Relaxed crystal structures

Cs2SnTeSe2 (C2/m), relaxed in r2SCAN+rVV10:
{"group": "C2/m", "cell": {"a": 15.171, "b": 7.649, "c": 10.713, "beta": 124.66}, "sites": [["Cs", "4i", 0.0955, 0, 0.3571], ["Cs", "4i", 0.3215, 0, 0.1978], ["Sn", "4i", 0.3814, 0, 0.8136], ["Te", "4i", 0.188, 0, 0.7678], ["Se", "4g", 0, 0.2486, 0], ["Se", "4i", 0.3875, 0, 0.5877]]}

CsSc2AsSe2 (P63/mmc), relaxed in r2SCAN+rVV10:
{"group": "P6_3/mmc", "cell": {"a": 3.949, "c": 22.813}, "sites": [["Cs", "2b", 0, 0, 0.25], ["As", "2a", 0, 0, 0], ["Sc", "4f", "1/3", "2/3", 0.069], ["Se", "4f", "1/3", "2/3", 0.6337]]}

Cs2CuSc3Se6 (P321), relaxed in r2SCAN+rVV10:
{"group": "P321", "cell": {"a": 6.857, "c": 16.896}, "sites": [["Cs", "1b", 0, 0, 0.5], ["Cs", "3e", 0.6661, 0, 0], ["Sc", "6g", 0.3328, 0.0043, 0.2451], ["Se", "2c", 0, 0, 0.1567], ["Se", "2d", "1/3", "2/3", 0.1574], ["Se", "2d", "1/3", "2/3", 0.8433], ["Se", "6g", 0.6686, 0.0051, 0.336], ["Cu", "2d", "1/3", "2/3", 0.3514]]}

Cs2LiY3Se6 (P321), relaxed in r2SCAN+rVV10:
{"group": "P321", "cell": {"a": 7.215, "c": 16.648}, "sites": [["Cs", "1b", 0, 0, 0.5], ["Cs", "3e", 0.6661, 0, 0], ["Y", "6g", 0.3332, 0.0028, 0.251], ["Se", "2c", 0, 0, 0.1562], ["Se", "2d", "1/3", "2/3", 0.1565], ["Se", "2d", "1/3", "2/3", 0.8437], ["Se", "6g", 0.6582, -0.0061, 0.3463], ["Li", "2d", "1/3", "2/3", 0.4022]]}

Cs5LiY6Se12 (P321), relaxed in r2SCAN+rVV10:
{"group": "P321", "cell": {"a": 7.256, "c": 33.239}, "sites": [["Cs", "1b", 0, 0, 0.5], ["Cs", "1a", 0, 0, 0], ["Cs", "2d", "1/3", "2/3", 0], ["Cs", "6g", 0.6661, -0.0006, 0.2505], ["Y", "6g", 0.3333, 0, 0.1252], ["Y", "6g", 0.3333, 0.003, 0.3758], ["Se", "6g", 0.6667, 0, 0.0782], ["Se", "2c", 0, 0, 0.1723], ["Se", "2d", "1/3", "2/3", 0.1723], ["Se", "2d", "1/3", "2/3", 0.8277], ["Se", "2c", 0, 0, 0.3287], ["Se", "2d", "1/3", "2/3", 0.3288], ["Se", "2d", "1/3", "2/3", 0.6714], ["Se", "6g", 0.6576, -0.0069, 0.4232], ["Li", "2d", "1/3", "2/3", 0.4513]]}

Cs5Y6CuSe12 (P321), relaxed in r2SCAN+rVV10:
{"group": "P321", "cell": {"a": 7.245, "c": 33.554}, "sites": [["Cs", "1b", 0, 0, 0.5], ["Cs", "1a", 0, 0, 0], ["Cs", "2d", "1/3", "2/3", 0], ["Cs", "6g", 0.6656, -0.0011, 0.2483], ["Y", "6g", 0.3333, 0.0001, 0.1242], ["Y", "6g", 0.3334, 0.006, 0.3726], ["Se", "6g", 0.6667, 0, 0.0774], ["Se", "2c", 0, 0, 0.1709], ["Se", "2d", "1/3", "2/3", 0.1708], ["Se", "2d", "1/3", "2/3", 0.8291], ["Se", "2c", 0, 0, 0.3257], ["Se", "2d", "1/3", "2/3", 0.3261], ["Se", "2d", "1/3", "2/3", 0.6744], ["Se", "6g", 0.6588, -0.0067, 0.4203], ["Cu", "2d", "1/3", "2/3", 0.4272]]}

Cs5Y9CuAs3Se12 (P321), relaxed in r2SCAN+rVV10:
{"group": "P321", "cell": {"a": 7.207, "c": 40.345}, "sites": [["Cs", "1b", 0, 0, 0.5], ["Cs", "3e", 0.6667, 0, 0], ["Se", "6g", 0.3333, 0, 0.0645], ["Y", "2c", 0, 0, 0.1033], ["Y", "2d", "1/3", "2/3", 0.1033], ["Y", "2d", "1/3", "2/3", 0.8967], ["As", "6g", 0.6667, 0, 0.1449], ["Y", "6g", 0.3333, 0.0001, 0.1865], ["Se", "2c", 0, 0, 0.2253], ["Se", "2d", "1/3", "2/3", 0.2252], ["Se", "2d", "1/3", "2/3", 0.7747], ["Cs", "6g", 0.6656, -0.0011, 0.2897], ["Se", "2c", 0, 0, 0.3541], ["Se", "2d", "1/3", "2/3", 0.3545], ["Se", "2d", "1/3", "2/3", 0.6459], ["Y", "6g", 0.3333, 0.0057, 0.3934], ["Se", "6g", 0.6598, -0.0055, 0.4333], ["Cu", "2d", "1/3", "2/3", 0.4393]]}

Cs5La6CuSe12 (P321), relaxed in r2SCAN+rVV10:
{"group": "P321", "cell": {"a": 7.657, "c": 33.509}, "sites": [["Cs", "1b", 0, 0, 0.5], ["Cs", "1a", 0, 0, 0], ["Cs", "2d", "1/3", "2/3", 0], ["Cs", "6g", 0.6646, -0.0025, 0.2492], ["La", "6g", 0.3334, 0.0002, 0.1246], ["La", "6g", 0.3341, 0.0076, 0.374], ["Se", "6g", 0.6666, 0, 0.0762], ["Se", "2c", 0, 0, 0.1732], ["Se", "2d", "1/3", "2/3", 0.1729], ["Se", "2d", "1/3", "2/3", 0.8268], ["Se", "2c", 0, 0, 0.3251], ["Se", "2d", "1/3", "2/3", 0.3261], ["Se", "2d", "1/3", "2/3", 0.6752], ["Se", "6g", 0.6476, -0.0199, 0.423], ["Cu", "2d", "1/3", "2/3", 0.4295]]}

Cs5Y6CuSe6S6 (P321), relaxed in r2SCAN+rVV10:
{"group": "P321", "cell": {"a": 7.11, "c": 33.014}, "sites": [["Cs", "1b", 0, 0, 0.5], ["Cs", "1a", 0, 0, 0], ["Cs", "2d", "1/3", "2/3", 0], ["Cs", "6g", 0.6657, -0.0009, 0.241], ["Y", "6g", 0.3333, 0.0001, 0.1205], ["Y", "6g", 0.3331, 0.0048, 0.3687], ["S", "6g", 0.6667, 0, 0.0765], ["S", "2c", 0, 0, 0.1645], ["S", "2d", "1/3", "2/3", 0.1644], ["S", "2d", "1/3", "2/3", 0.8355], ["Se", "2c", 0, 0, 0.32], ["Se", "2d", "1/3", "2/3", 0.3205], ["Se", "2d", "1/3", "2/3", 0.68], ["Se", "6g", 0.6621, -0.0026, 0.4183], ["Cu", "2d", "1/3", "2/3", 0.4263]]}

Cs5Y6CuSe12 (P21/m), relaxed in r2SCAN+rVV10:
{"group": "P2_1/m", "cell": {"a": 7.255, "b": 4.186, "c": 48.017, "beta": 89.89}, "sites": [["Cs", "2e", 0.25, 0.25, 0], ["Se", "2e", 0.5826, 0.25, 0.0543], ["Se", "2e", 0.0825, 0.75, 0.0543], ["Y", "2e", 0.9154, 0.25, 0.0869], ["Y", "2e", 0.4154, 0.75, 0.0869], ["Se", "2e", 0.2483, 0.25, 0.1195], ["Se", "2e", 0.7482, 0.75, 0.1195], ["Cs", "2e", 0.5807, 0.25, 0.1738], ["Cs", "2e", 0.0809, 0.75, 0.1738], ["Se", "2e", 0.9135, 0.25, 0.2281], ["Se", "2e", 0.4131, 0.75, 0.2281], ["Y", "2e", 0.2461, 0.25, 0.2607], ["Y", "2e", 0.7462, 0.75, 0.2606], ["Se", "2e", 0.5794, 0.25, 0.2932], ["Se", "2e", 0.0787, 0.75, 0.2934], ["Cs", "2e", 0.9103, 0.25, 0.3475], ["Cs", "2e", 0.4128, 0.75, 0.3473], ["Se", "2e", 0.5721, 0.25, 0.4016], ["Se", "2e", 0.0832, 0.75, 0.4014], ["Y", "2e", 0.2381, 0.25, 0.4343], ["Y", "2e", 0.7503, 0.75, 0.434], ["Se", "2e", 0.9083, 0.25, 0.4664], ["Se", "2e", 0.417, 0.75, 0.4675], ["Cu", "2e", 0.59, 0.25, 0.4812]]}

Cs5Y6CuSe12 (P-62m), relaxed in r2SCAN+rVV10:
{"group": "P-62m", "cell": {"a": 7.236, "c": 33.66}, "sites": [["Cs", "3f", 0.6685, 0, 0], ["Se", "2e", 0, 0, 0.0775], ["Se", "4h", "1/3", "2/3", 0.0771], ["Y", "6i", 0.3385, 0, 0.124], ["Se", "6i", 0.6736, 0, 0.1716], ["Cu", "2e", 0, 0, 0.1798], ["Cs", "4h", "1/3", "2/3", 0.2579], ["Se", "6i", 0.6687, 0, 0.3294], ["Y", "6i", 0.3333, 0, 0.376], ["Se", "2e", 0, 0, 0.4227], ["Se", "4h", "1/3", "2/3", 0.4227], ["Cs", "3g", 0.6667, 0, 0.5]]}
